Relaxed surfaces of CaAl2Ge2O8 (P-3)

Miller indices refer to the conventional cell with roughly a = 5.3 Å, c = 7.6 Å. A slab's termination, or an adsorbate's site, needn't be the most stable one. Unless it was free, the lattice is the bulk crystal's, which may come from another functional.

A (0001) slab (8 Al, 4 Ca, 8 Ge and 32 O atoms), relaxed in r2SCAN:
52
Lattice="5.2324 0 0 0 9.0628 0 0 0 30.0123" pbc="T T F"
Ca 5.169 8.818 8.145
O 4.027 6.768 8.772
O 3.117 0.131 8.898
O 0.825 1.662 8.931
O 3.478 2.852 8.887
O 0.572 4.478 8.865
O 1.271 7.233 8.897
Al 5.083 3.052 9.512
Ge 0.175 5.995 9.527
Ge 2.478 1.642 9.566
Al 2.783 7.609 9.625
O 5.134 3.01 11.227
O 0.085 6.075 11.232
O 2.467 1.475 11.259
O 2.73 7.54 11.31
Ge 5.195 3.027 12.921
Al 0.032 6.047 12.936
Al 2.576 1.506 12.954
Ge 2.655 7.544 13.01
O 4.219 1.71 13.58
O 1.588 2.833 13.583
O 4.564 4.544 13.563
O 1.669 6.214 13.603
O 4.296 7.368 13.624
O 1.969 9.044 13.626
Ca 5.229 0.028 15.019
Ca 2.62 4.503 14.993
O 1.028 1.698 16.429
O 3.629 2.821 16.432
O 0.647 4.55 16.386
O 3.553 6.226 16.388
O 0.948 7.381 16.409
O 3.284 9.05 16.449
Ge 5.193 6.051 17.003
Ge 2.653 1.504 17.091
Al 0.04 3.025 17.058
Al 2.584 7.547 17.076
O 5.119 6.054 18.703
O 2.714 1.522 18.785
O 0.149 3.056 18.753
O 2.531 7.519 18.78
Ge 0.138 2.89 20.446
Al 5.066 5.985 20.387
Al 2.766 1.479 20.501
Ge 2.442 7.599 20.485
O 2.044 0.054 21.148
O 4.371 1.68 21.126
O 1.791 2.869 21.081
O 4.732 4.401 21.114
O 1.346 6.361 21.116
O 3.822 6.826 21.24
Ca 2.68 4.776 21.867

A (0001) slab (4 Al, 2 Ca, 4 Ge and 16 O atoms), relaxed in r2SCAN with the first 11 atoms held:
26
Lattice="5.2324 0 0 -2.6162 4.5314 0 0 0 28.6036" pbc="T T F"
Al 2.616 1.51 12.955
Ge 0 3.021 12.96
O -0.976 1.698 13.597
O 1.634 2.838 13.597
O -0.658 4.527 13.597
Ca 0 0 15.006
O 3.274 0.004 16.415
O 0.983 1.694 16.415
O 3.592 2.833 16.415
Ge 2.616 1.51 17.052
Al 0 3.021 17.058
Ca 0 0 7.697
O 3.247 0 8.844
O 0.993 1.72 8.844
O -1.624 2.811 8.844
Ge 2.616 1.51 9.548
Al 0 3.021 9.556
O 2.616 1.51 11.225
O 0 3.021 11.232
O 2.616 1.51 18.729
O 0 3.021 18.737
Al 2.616 1.51 20.482
Ge 0 3.021 20.49
O -0.975 1.693 21.009
O 1.638 2.84 21.009
O -0.662 4.53 21.009

A (10-11) slab (6 Al, 3 Ca, 6 Ge and 24 O atoms), relaxed in r2SCAN:
39
Lattice="5.2324 0 0 2.6162 8.7593 0 0 0 26.168" pbc="T T F"
O 1.01 0.219 7.703
O 2.826 2.796 8.287
Al 2.142 1.275 8.555
O 1.962 5.562 8.621
O 3.418 0.084 9.003
Ge 5.152 0.135 9.06
Ge 2.72 4.21 9.31
Ca 5.293 6.496 9.283
O 0.648 1.662 9.733
O 4.429 4.398 9.816
O 3.207 7.612 10.048
Al 5.443 3.184 10.603
O 1.848 3.786 10.839
O 6.166 6.645 11.51
Al 2.552 7.34 11.646
O 4.68 2.886 12.177
O 5.171 0.116 12.372
O 3.544 6.152 12.491
Ge 5.188 6.553 12.965
Ca 2.616 4.071 13.084
Ge 5.277 1.589 13.203
O 1.688 1.989 13.677
O 5.294 8.026 13.796
O 5.784 5.256 13.991
Al 2.681 0.802 14.522
O 4.299 1.497 14.658
O 3.384 4.356 15.329
Al 5.022 4.958 15.565
O 2.025 0.53 16.12
O 6.036 3.744 16.352
O 4.584 6.48 16.435
Ca 5.172 1.646 16.885
Ge 2.513 3.932 16.858
Ge 5.312 8.007 17.108
O 7.047 8.058 17.165
O 3.27 2.58 17.547
Al 3.09 6.867 17.613
O 2.407 5.346 17.881
O 4.223 7.922 18.465

A (10-10) slab (12 Al, 6 Ca, 12 Ge and 48 O atoms), relaxed in r2SCAN:
78
Lattice="9.1417 0 0 3.152 8.5811 0 0 0 28.6223" pbc="T T F"
O 4.59 4.04 7.606
Ca 4.834 6.116 7.777
O 3.514 8.479 8.047
O 9.804 6.926 8.513
O 2.922 1.864 8.571
Ge 4.335 2.89 8.846
Al 1.372 1.166 8.941
Ge 11.357 7.654 8.965
O 6.627 6.724 9.067
O 5.68 1.827 9.178
O 9.282 2.346 9.233
O 3.278 6.312 9.361
Al 8.413 6.45 9.481
O 8.128 4.867 10.267
O 7.715 0.022 10.372
O 1.845 0.206 10.449
O 4.385 3.927 10.391
Al 6.118 0.809 10.467
Ge 9.308 3.545 10.451
O 10.755 4.414 10.548
Ge 6.338 7.688 10.541
Al 3.127 5.128 10.624
O 8.147 7.964 10.566
Ca 6.188 4.185 11.903
O 6.156 1.716 11.994
O 9.019 2.638 11.963
O 6.101 6.735 11.997
O 3.251 6.131 12.091
Ca 9.178 0.121 12.157
O 7.67 8.573 13.439
Ge 5.964 0.879 13.527
Al 9.303 3.43 13.509
Al 6.263 7.616 13.544
O 1.638 4.275 13.572
Ge 3.053 5.226 13.575
O 4.506 4.234 13.729
O 7.816 4.372 13.703
O 1.709 0.083 13.786
O 10.583 8.519 13.814
O 5.936 2.062 14.836
O 9.355 2.207 14.809
O 2.98 6.355 14.919
O 6.291 6.492 14.894
Ge 7.743 5.5 15.047
Ge 1.68 1.266 15.095
Al 4.534 3.111 15.078
O 9.159 6.452 15.05
Al 10.635 7.297 15.114
O 3.126 2.154 15.184
Ca 7.608 2.024 16.466
O 7.545 4.595 16.531
O 1.488 0.429 16.628
O 4.695 3.991 16.626
Ca 4.608 6.542 16.719
O 10.918 8.088 16.659
Al 7.669 5.599 17.998
O 2.649 2.762 18.057
Ge 4.458 3.038 18.081
O 9.183 6.312 18.074
Al 1.526 1.336 18.156
O 5.799 1.939 18.173
O 6.412 6.8 18.232
Ge 10.63 7.182 18.171
O 9.071 2.123 18.25
O 2.668 5.859 18.355
Al 2.384 4.276 19.142
O 7.518 4.414 19.262
O 1.965 0.319 19.444
O 10.656 8.38 19.389
O 4.17 4.003 19.555
Al 6.272 0.979 19.681
Ge 8.581 3.072 19.657
Ge 6.462 7.836 19.776
O 4.722 0.282 20.051
O 10.134 3.8 20.109
O 7.282 2.247 20.575
Ca 5.962 4.61 20.845
O 6.206 6.686 21.016
